Relaxed point defects in KBaVO4 (Pnma)

Each is one defect in a periodic cell, named by the atoms that it adds and removes. Nearby atoms may have rearranged, and its site needn't be the most stable one. Unless it was free, the lattice is the bulk crystal's, which may come from another functional.

Ba in place of one K atom (Ba9K7O32V8, charge -1), relaxed in r2SCAN:
56
Lattice="7.775 -5.885 0 7.775 5.885 0 0 0 10.3893" pbc="T T T"
Ba 8.99 -4.426 0.83
O 9.263 -1.557 0.805
O 3.875 1.441 0.76
V 5.621 1.477 0.837
K 8.957 1.468 0.81
O 9.263 4.47 0.804
O 11.731 1.392 0.856
V 13.462 1.475 0.851
O 14.124 0.079 1.637
O 6.147 2.91 1.65
O 6.257 -2.985 1.655
O 6.182 0.068 1.667
Ba 3.955 -1.49 2.023
Ba 11.735 -1.389 2.01
Ba 7.81 -1.411 3.207
Ba 7.812 4.326 3.199
O 10.064 -2.998 3.424
O 2.231 0.079 3.408
O 10.112 0.048 3.563
O 10.147 2.898 3.568
V 9.536 -4.394 4.302
O 7.815 -4.34 4.385
O 5.345 -1.447 4.439
O 13.127 -1.435 4.427
K 5.101 1.493 4.38
O 7.851 1.509 4.376
V 9.581 1.478 4.368
K 12.879 1.492 4.39
O 2.455 1.472 5.901
K 2.672 -1.465 5.999
O 7.704 -1.49 6.011
K 10.454 -1.463 5.989
O 10.175 1.465 5.999
V 5.983 4.448 6.048
O 7.71 4.467 5.999
V 5.976 -1.475 6.059
O 5.428 -2.894 6.869
O 5.451 -0.054 6.883
O 13.211 -0.029 6.878
O 5.457 3.014 6.853
Ba 7.723 -4.408 7.183
Ba 7.711 1.471 7.215
Ba 3.855 1.487 8.318
Ba 11.591 1.47 8.407
O 9.267 3 8.75
O 9.327 -2.959 8.808
O 9.266 -0.063 8.762
O 1.561 0.009 8.814
K 6.525 -1.44 9.544
K 6.534 4.38 9.528
O 6.356 -4.385 9.626
V 2.092 -1.478 9.552
O 3.817 -1.546 9.585
V 9.863 -1.479 9.551
O 11.59 -1.431 9.559
O 6.273 1.482 9.614

Ba in place of one K atom (Ba9K7O32V8, atomic moments summing to 0.9 μB), loosely relaxed in r2SCAN:
56
Lattice="7.775 -5.885 0 7.775 5.885 0 0 0 10.3893" pbc="T T T"
O 3.894 1.493 0.75
Ba 9.023 -4.411 0.819
O 9.282 -1.55 0.792
V 5.636 1.477 0.837
K 8.975 1.48 0.803
V 13.5 1.474 0.841
O 9.283 4.468 0.791
O 11.772 1.486 0.878
O 6.343 -3.002 1.632
O 14.109 0.062 1.634
O 6.165 0.057 1.661
O 6.177 2.892 1.661
Ba 3.982 -1.542 1.991
Ba 11.757 -1.405 1.988
Ba 7.831 -1.392 3.181
Ba 7.832 4.334 3.182
O 10.07 -3.008 3.421
O 2.277 0.078 3.392
O 10.139 0.055 3.559
O 10.148 2.89 3.576
V 9.571 -4.413 4.289
O 7.861 -4.401 4.381
O 5.373 -1.481 4.429
O 13.147 -1.456 4.43
K 5.131 1.472 4.354
O 7.88 1.476 4.385
V 9.599 1.469 4.368
K 12.91 1.472 4.376
O 2.47 1.455 5.886
K 2.685 -1.478 6.006
V 5.991 -1.491 6.043
O 7.706 -1.511 5.991
K 10.462 -1.473 5.998
O 10.189 1.457 5.99
V 5.992 4.44 6.043
O 7.707 4.451 5.99
O 5.476 -0.066 6.849
O 5.445 -2.895 6.862
O 13.229 -0.034 6.856
O 5.469 3.022 6.858
Ba 7.746 -4.406 7.187
Ba 7.728 1.477 7.23
Ba 3.876 1.466 8.328
Ba 11.607 1.465 8.418
O 9.302 3.014 8.734
O 9.376 -2.945 8.787
O 9.272 -0.055 8.762
O 1.579 0.017 8.807
V 2.106 -1.464 9.543
V 9.879 -1.465 9.543
K 6.548 -1.435 9.535
O 11.6 -1.374 9.548
K 6.546 4.389 9.531
O 6.373 -4.412 9.612
O 3.827 -1.516 9.55
O 6.294 1.476 9.62
